Relaxed surfaces of KCa2Ta3O10 (P21)

Miller indices refer to the conventional cell with roughly a = 7.8 Å, b = 5.6 Å, c = 19.0 Å, beta = 95.9°. A slab's termination, or an adsorbate's site, needn't be the most stable one. Unless it was free, the lattice is the bulk crystal's, which may come from another functional.

A (21-3) slab (32 Ca, 16 K, 160 O and 48 Ta atoms), relaxed in r2SCAN with the first 104 atoms held:
256
Lattice="13.5982 0 0 -1.1864 20.6227 0 0 0 28.1215" pbc="T T F"
O 7.617 4.499 11.949
O 5.987 7.475 11.95
Ca 11.276 16.128 12.025
O -0.077 17.722 12.001
Ca 0.209 11.364 12.101
Ca 4.484 15.908 12.101
Ta 1.116 15.989 12.092
Ta 7.898 15.992 12.06
O 3.525 6.279 12.208
O 1.112 9.13 12.152
Ca 6.753 11.598 12.157
O 2.328 14.567 12.236
O 6.93 17.83 12.32
O 12.163 7.629 12.356
O 8.198 9.077 12.437
K 2.253 19.276 12.411
Ta 5.669 19.288 12.399
K 9.049 19.337 12.387
Ta 12.473 19.282 12.391
O 5.601 0.253 12.595
O 12.465 0.286 12.708
O 10.225 3.617 12.727
O 9.081 11.797 12.73
K 1.161 1.885 12.792
Ta 4.576 1.925 12.758
K 7.963 1.945 12.764
Ta 11.385 1.927 12.756
Ca 10.421 9.743 12.806
O 4.825 13.583 12.84
O 3.571 3.677 12.971
O 2.512 11.783 12.96
Ta 2.274 5.24 13.144
Ta 9.051 5.245 13.114
Ca 5.663 5.331 13.119
Ca 3.402 9.639 13.057
Ca 12.445 5.118 13.21
O 11.004 13.767 13.238
O -0.384 15.424 13.189
O 0.804 6.461 13.44
O 9.291 16.59 13.365
Ta 0.025 8.418 13.495
Ta 6.852 8.434 13.504
O 5.752 9.968 13.477
O 6.696 15.498 13.49
O 4.503 18.126 13.588
O 1.91 16.909 13.672
O 7.796 6.559 13.798
O 12.666 9.986 13.781
O 11.487 18.176 13.808
O 0.049 19.831 13.86
O 10.109 0.972 14.035
O 0.014 12.689 14.034
O 6.6 19.887 14.025
O 3.398 0.999 14.133
O 5.754 2.59 14.168
O 12.306 2.669 14.323
O 1.048 3.999 14.302
O 10.439 5.742 14.45
O 6.943 12.679 14.42
O 8.092 4.097 14.597
O 5.301 7.358 14.611
Ta 5.669 14.034 14.603
Ta 12.464 14.011 14.579
O 4.199 15.619 14.578
O 3.06 5.739 14.895
O 1.43 8.715 14.896
O 8.964 18.962 14.946
Ca 9.249 12.605 15.047
Ca -0.073 17.148 15.046
Ta 3.341 17.232 15.005
Ta 10.157 17.229 15.038
Ca 6.719 17.368 14.971
O 10.153 10.37 15.098
Ca 2.196 12.839 15.103
O 12.566 7.52 15.154
O 11.369 15.807 15.182
O 7.605 8.87 15.302
O 2.373 19.071 15.266
Ta 1.112 20.528 15.344
Ta 7.916 20.522 15.337
K 4.492 20.578 15.333
O 3.64 10.317 15.383
K 11.294 20.516 15.357
O 1.044 1.493 15.541
O 7.907 1.526 15.654
K 10.202 3.125 15.737
Ta 0.018 3.165 15.704
K 3.406 3.185 15.709
Ta 6.827 3.167 15.702
O 5.667 4.857 15.672
O 4.523 13.037 15.676
Ca 5.864 10.984 15.752
O 0.268 14.824 15.786
O 12.612 4.917 15.917
O 11.553 13.024 15.906
Ca 12.443 10.879 16.003
Ta 4.494 6.485 16.06
Ta 11.314 6.481 16.09
Ca 1.106 6.571 16.065
O 8.657 16.665 16.135
Ca 7.888 6.358 16.156
O 6.446 15.008 16.184
O 4.734 17.831 16.311
O 9.845 7.702 16.386
O 9.026 10.641 7.899
O 11.28 14.143 7.945
K 5.788 0.918 7.96
K 6.712 17.966 8.053
O 11.005 18.61 8.119
O 8.404 0.371 8.233
O 2.742 11.256 8.181
O 4.449 19.025 8.197
O 0.583 13.828 8.343
O 7.426 15.207 8.287
O 4.718 15.752 8.341
O 2.235 17.294 8.321
O 6.393 12.685 8.589
Ta 1.242 12.061 8.827
O 3.418 2.039 8.88
K 12.359 0.726 8.99
O 11.915 3.322 9.045
O 0.858 4.886 8.996
O -0.197 10.992 9.041
Ta 7.959 11.597 8.971
O 7.787 4.905 9.132
O 10.346 6.441 9.119
Ta 5.885 14.611 9.108
Ca 9.41 14.873 9.127
Ca 2.469 15.284 9.131
K -0.112 18.113 9.131
Ca 11.346 10.144 9.201
Ta 12.47 14.686 9.189
O 5.69 8.058 9.279
Ca 4.576 10.199 9.332
Ta 3.258 18.391 9.374
O 3.1 6.534 9.459
O 12.634 8.146 9.544
O 2.013 19.846 9.497
O 11.352 16.279 9.553
Ta 10.127 18.137 9.604
Ca 9.998 4.372 9.669
O 9.018 19.662 9.721
Ca 2.977 4.302 9.757
Ta 8.944 0.668 9.911
Ta 2.367 0.962 9.91
O 0.885 2.18 9.874
O 9.2 12.606 9.971
O 8.051 2.415 10.051
Ta 13.319 3.895 10.07
Ca 0.953 6.961 10.087
O 7.2 10.414 10.138
O 4.115 13.99 10.183
Ta 6.802 4.003 10.338
Ca 7.892 8.115 10.301
O 0.336 15.563 10.345
O 5.273 5.146 10.433
O 8.781 16.864 10.367
Ta 4.514 7.238 10.468
Ta 11.29 7.251 10.463
O 10.172 8.822 10.587
O 1.727 12.429 10.585
O 11.727 13.85 10.65
O 12.407 5.492 10.804
O 6.435 15.328 10.841
O 3.677 8.838 10.914
O 4.625 18.578 10.934
O 2.607 16.892 10.951
O -0.26 20.269 10.966
O 10.422 1.383 11.099
O 11.122 18.492 11.133
O 4.626 11.46 11.177
O 6.742 20.403 11.193
O 5.58 2.623 11.298
O 11.439 11.349 11.438
O 3.184 1.294 11.508
O 1.399 4.586 11.559
O 9.089 14.571 11.604
O 9.739 6.222 11.724
Ta 3.462 12.82 11.667
Ta 10.279 12.794 11.724
O 12.66 2.996 11.819
Ta 2.283 9.585 16.39
Ta 9.056 9.592 16.387
O -0.037 19.335 16.376
O 2.245 16.642 16.465
O 10.995 18.09 16.547
O 1.211 11.08 16.564
O 8.07 11.137 16.714
O 6.87 19.56 16.758
O 3.125 7.501 16.911
O 10.263 0.474 16.978
O 5.527 2.262 17.016
O 8.96 13.765 17.019
O 3.203 0.587 17.095
O 1.327 4.088 17.064
O 9.923 5.305 17.149
O 12.559 2.577 17.294
O 5.843 7.276 17.299
O 7.579 3.89 17.433
O 2.403 13.751 17.4
O -0.375 16.755 17.538
O 0.698 8.429 17.577
O 10.742 9.968 17.578
Ca 11.443 14.982 17.609
Ta 7.987 15.259 17.602
Ca 4.747 14.095 17.745
Ta 1.112 15.2 17.653
O 11.967 6.981 17.861
O 5.515 11.83 17.945
Ta 5.579 18.372 17.899
O 11.68 20.492 17.977
Ta 4.67 1.039 18.142
Ca 9.34 18.058 18.113
Ta -1.024 18.548 18.059
Ta 11.627 1.204 18.206
O 3.232 9.762 18.188
O 7.012 17.213 18.19
O 8.217 8.803 18.311
O 4.728 20.26 18.306
K 8.098 1.083 18.41
O -0.156 14.071 18.452
Ca 2.229 17.984 18.49
O 9.975 2.816 18.559
Ta 9.148 4.457 18.576
Ca 8.07 12.307 18.63
O 9.48 15.863 18.556
Ca 1.288 12.318 18.766
O 6.907 14.259 18.773
Ta 1.412 4.464 18.914
O 7.832 6.222 18.88
Ca 10.006 7.392 18.921
O 12.876 11.292 18.86
Ta 6.64 7.718 18.951
O 3.064 5.266 19.125
Ta -0.164 7.79 19.093
Ta 4.534 10.789 19.085
O 1.913 15.954 19.109
O 4.385 17.791 19.113
O 0.386 19.042 19.149
O 11.228 18.198 19.249
O 0.192 5.865 19.263
Ta 11.312 10.496 19.256
Ca 3.244 7.524 19.395
O 4.336 1.895 19.672
O 5.789 9.486 19.664
K 5.341 4.312 19.886
O 11.841 8.725 19.928
O 9.951 11.531 19.865
O 11.641 1.272 20.009
O 1.009 3.137 20.04
O 10.003 5.308 19.978
O 3.494 11.896 20.05
O 5.391 6.947 20.06
O 1.206 8.124 20.24
K 0.661 0.474 20.395
K 11.968 3.743 20.717

A (10-1) slab (16 Ca, 8 K, 80 O and 24 Ta atoms), relaxed in r2SCAN with the first 58 atoms held:
128
Lattice="5.5665 0 0 0 19.8927 0 0 0 30.3809" pbc="T T F"
O 4.077 0.352 12.08
Ca 2.48 6.513 12.12
O 5.227 12.91 12.057
Ca 2.789 12.994 12.102
O 1.234 0.522 12.488
O 1.269 8.545 12.588
Ta 2.762 1.852 12.756
O 4.445 2.819 12.832
O 3.995 8.298 12.854
O 2.947 15.569 12.878
K 5.519 15.691 12.92
Ta 2.711 9.622 13.091
O 1.608 11.388 13.411
O 1.53 3.054 13.497
Ta 5.48 4.529 13.537
O 3.957 5.542 13.67
K 2.732 18.397 13.751
O 5.428 18.444 13.769
O 4.255 10.922 13.869
Ta 5.543 12.285 13.931
O 1.141 5.842 14.115
O 1.316 13.873 14.187
O 4.04 13.562 14.449
O 3.153 1.055 14.54
Ca 5.558 1.361 14.609
Ca 5.553 7.795 14.616
Ta 2.715 15.068 14.767
O 2.369 9.302 15.041
O 1.417 16.499 15.14
O 4.2 16.374 15.24
O 5.152 3.678 15.34
Ta 5.498 17.805 15.614
Ca 2.77 5.185 15.765
Ca 2.774 11.618 15.772
O 0.37 11.925 15.84
O 1.257 19.31 15.932
O 4.099 18.999 16.194
O 3.925 7.138 16.266
Ta 2.76 0.695 16.45
O 1.471 2.058 16.512
O 2.645 14.429 16.612
K 5.516 14.476 16.63
O 1.173 7.438 16.711
Ta 2.697 8.451 16.844
O 4.313 9.926 16.884
O 4.391 1.592 16.97
Ta 5.495 3.358 17.29
O 1.212 4.682 17.527
O 1.662 10.161 17.549
K 2.736 17.182 17.461
O 0.164 17.304 17.503
Ta 5.545 11.128 17.624
O 4.053 4.435 17.793
O 4.017 12.458 17.893
O 2.444 0.07 18.324
Ca 5.263 6.467 18.261
O 1.294 12.628 18.301
Ca 0.006 19.878 18.279
O 0.201 19.231 7.151
O 3.858 1.592 8.014
O 4.943 6.018 8.067
Ta 5.53 0.743 8.2
O 1.362 1.969 8.279
O 0.315 14.27 8.411
Ca 2.999 7.081 8.637
K 5.513 16.886 8.606
Ca 2.596 14.171 8.674
O 1.95 4.605 8.892
O 3.787 9.224 9.022
Ta 2.882 3.039 9.072
O 2.702 16.541 9.093
O 4.121 12.257 9.237
O 1.168 9.908 9.439
O 4.616 3.654 9.543
Ta 2.79 10.671 9.612
Ta 5.56 5.57 9.722
K 2.746 19.311 9.657
O 0.034 0.018 9.946
O 1.633 12.474 9.986
Ta 5.476 13.427 10.015
O 1.256 6.932 10.105
O 4.149 6.527 10.524
O 3.982 14.696 10.506
O 2.471 2.36 10.785
Ca 5.358 8.664 10.77
O 1.287 14.92 10.812
Ta 2.674 16.219 10.932
Ca 0.125 2.341 11.092
O 4.242 17.597 11.283
O 3.239 10.568 11.419
O 1.431 17.742 11.406
O 0.448 4.667 11.64
Ta 5.472 18.928 11.882
Ta 2.689 13.945 18.499
O 3.231 8.313 18.741
O 0.455 2.412 18.962
O 4.214 15.131 18.974
O 1.459 15.276 19.098
Ca 2.908 10.639 19.289
Ta 5.457 16.654 19.449
Ca 2.575 4.316 19.611
O 5.254 10.62 19.596
O 4.07 17.953 19.569
O 1.366 6.453 19.857
O 1.199 18.177 19.875
O 4.039 6.048 20.276
O 4.416 0.506 20.395
O 2.817 12.962 20.435
Ta 2.693 19.445 20.366
Ta 2.777 7.409 20.659
K 5.529 13.562 20.724
Ta 0.007 2.308 20.769
O 1.833 9.325 20.838
O 3.951 3.072 20.942
O 1.338 0.723 21.144
Ta 0.099 9.941 21.309
O 5.485 16.332 21.288
O 1.004 3.756 21.359
O 4.733 8.375 21.489
Ca 0.216 5.899 21.743
Ca 5.379 18.701 21.707
K 2.729 15.987 21.775
O 3.098 18.603 21.97
O 4.146 11.011 22.101
Ta 2.746 12.237 22.181
O 2.16 6.962 22.314
O 1.075 11.387 22.367
O 2.985 13.641 23.23

A (010) slab (16 Ca, 8 K, 80 O and 24 Ta atoms), relaxed in r2SCAN with the first 50 atoms held:
128
Lattice="7.8082 0 0 -1.9376 19.0067 0 0 0 27.1811" pbc="T T F"
O 1.951 4.294 11.834
O 0.004 12.146 11.758
Ca 1.972 8.62 11.87
O 0.015 17.508 12.034
K 1.955 1.382 12.126
K 5.858 1.448 12.122
Ta 3.926 4.338 12.15
Ta 1.962 11.876 12.101
Ta 5.838 11.865 12.086
Ta 1.968 17.574 12.105
Ta 5.867 17.572 12.096
Ta -0.012 4.354 12.152
Ca 5.905 8.426 12.16
Ca -0.011 14.575 12.164
Ca 3.902 14.807 12.179
O 3.92 17.495 12.337
O 5.857 4.119 12.543
O 3.91 12.161 12.518
O 0.205 8.149 13.346
O 6.003 10.44 13.315
O 3.746 8.308 13.442
O 1.797 10.542 13.385
O 1.827 16.042 13.43
O 6.018 16.003 13.407
O 0.192 2.721 13.467
O 3.701 2.745 13.489
O 1.602 13.348 13.645
O -1.871 18.948 13.604
O 1.9 18.962 13.59
O 6.235 13.286 13.703
O 0.201 5.3 13.835
O 3.694 5.349 13.781
O 5.867 6.861 14.542
O 3.92 14.713 14.617
Ca 3.899 10.387 14.653
O 5.855 1.499 14.818
Ta 0.003 1.435 14.879
Ta 3.903 1.432 14.888
Ca 5.882 4.432 14.947
Ta 0.032 7.142 14.87
Ta 3.909 7.13 14.884
Ca -0.035 10.581 14.943
Ta 1.945 14.668 14.933
Ta 5.882 14.653 14.935
K 0.012 17.558 14.906
K 3.916 17.624 14.909
Ca 1.969 4.2 14.962
O 1.951 1.511 15.12
O 1.96 6.846 15.301
O 0.014 14.888 15.326
O 0.065 0.183 7.978
O 3.838 0.203 7.974
O 3.833 8.574 8.092
O 0.084 8.865 8.241
O 0.029 3.225 8.325
O 3.879 3.246 8.357
O 1.731 12.795 8.684
O 6.122 12.827 8.657
K 3.912 17.78 8.883
O 5.902 6.867 9.009
O 3.917 14.728 8.987
K 0.021 17.756 9.03
Ta 0.005 1.529 9.156
Ta 3.9 1.537 9.165
Ca 3.894 10.479 9.189
O 1.933 6.836 9.33
Ca -0.003 10.993 9.295
O 5.858 1.582 9.43
Ca 1.937 4.027 9.415
Ca 5.879 4.022 9.388
Ta 3.959 7.269 9.354
Ta -0.017 7.44 9.357
Ta 1.983 14.425 9.443
Ta 5.848 14.433 9.444
O 0.018 14.888 9.369
O 1.95 1.663 9.598
O 2.117 10.722 10.635
O 5.689 10.834 10.567
O 4.137 5.633 10.701
O 4.028 8.499 10.711
O 2.125 16.142 10.683
O 5.723 16.157 10.668
O -0.233 5.715 10.81
O -0.088 8.578 10.789
O 2.019 18.951 10.832
O 5.819 18.958 10.84
O 4.061 2.917 10.927
O -0.165 2.955 10.893
O 2.153 13.673 11.147
O 5.684 13.684 11.159
O 2.054 10.984 15.977
O 5.731 11.003 15.984
O 2.14 16.384 16.141
O 5.7 16.386 16.132
O -0.107 8.484 16.239
O 4.366 5.624 16.251
O -0.512 5.696 16.298
O 4.037 8.397 16.295
O 3.98 3.01 16.388
O -0.081 3.056 16.362
O 3.946 0.126 16.555
O 7.762 0.136 16.567
O 2.084 13.748 16.685
O 5.745 13.752 16.707
Ta 1.988 11.687 17.625
Ta 5.813 11.732 17.623
Ta 1.994 17.413 17.64
Ta 5.839 17.412 17.635
K 1.947 1.552 17.702
K 5.859 1.568 17.706
Ca 1.983 7.912 17.71
Ca 5.902 8.106 17.676
Ca 0.018 14.672 17.716
O 1.951 4.317 17.785
Ta -0.063 4.738 17.764
Ta 3.96 4.716 17.761
O 0.008 12.242 17.84
Ca 3.901 14.681 17.913
O 0.013 17.679 17.877
O 3.9 12.256 18.088
O 3.915 17.759 18.081
O 5.858 4.25 18.319
O 1.94 10.121 18.518
O 3.716 6.305 18.633
O 5.888 10.19 18.567
O 0.209 6.314 18.657
O 1.944 15.865 18.707
O 5.882 15.868 18.704
